Relaxed point defects in Pt3In5 (R-3m)

Each is one defect in a periodic cell, named by the atoms that it adds and removes. Nearby atoms may have rearranged, and its site needn't be the most stable one. Unless it was free, the lattice is the bulk crystal's, which may come from another functional.

One Pt vacancy (In40Pt23), relaxed in r2SCAN:
63
Lattice="9.1308 0 0 -4.5654 7.9075 0 18.2615 -10.5433 18.4809" pbc="T T T"
Pt 4.565 0 0
Pt -2.283 3.954 0
Pt 2.283 3.954 0
In 0 2.578 0.983
In 4.565 2.636 1.031
In -2.333 6.619 0.983
In 2.333 6.619 0.983
Pt 0 5.272 1.835
Pt 2.273 1.312 1.892
Pt 6.858 1.312 1.892
Pt 4.565 5.283 1.892
In 9.131 0 2.83
In 4.565 -0.009 2.862
In 2.275 3.958 2.862
In 6.856 3.958 2.862
In 13.696 -2.636 4.643
In 9.131 -2.63 4.678
In 6.854 1.315 4.678
In 11.408 1.315 4.678
Pt 4.565 -0.005 5.573
Pt 9.131 0 5.577
Pt 2.278 3.956 5.573
Pt 6.852 3.956 5.573
In 6.849 -1.317 6.475
In 11.412 -1.317 6.475
In 4.565 2.636 6.479
In 9.131 2.634 6.475
In 11.413 -3.954 8.334
In 15.979 -3.954 8.334
In 9.131 0 8.339
In 13.696 0 8.334
Pt 9.131 -5.272 9.24
Pt 13.696 -5.272 9.24
Pt 6.848 -1.318 9.24
Pt 11.413 -1.318 9.24
In 9.131 -2.636 10.147
In 13.696 -2.636 10.142
In 6.848 1.318 10.147
In 11.414 1.318 10.147
In 13.696 -5.27 12.006
In 18.262 -5.272 12.002
In 11.415 -1.319 12.006
In 15.978 -1.319 12.006
Pt 15.975 -6.592 12.908
Pt 20.549 -6.592 12.908
Pt 13.696 -2.636 12.904
Pt 18.262 -2.631 12.908
In 11.419 -3.951 13.803
In 15.973 -3.951 13.803
In 9.131 0 13.838
In 13.696 -0.006 13.803
In 15.971 -6.594 15.619
In 20.552 -6.594 15.619
In 18.262 -2.627 15.619
In 13.696 -2.636 15.651
Pt 18.262 -7.918 16.588
Pt 22.827 -7.907 16.646
Pt 15.969 -3.948 16.588
Pt 20.554 -3.948 16.588
In 18.262 -5.272 17.45
In 20.494 -9.254 17.498
In 25.16 -9.254 17.498
In 22.827 -5.214 17.498
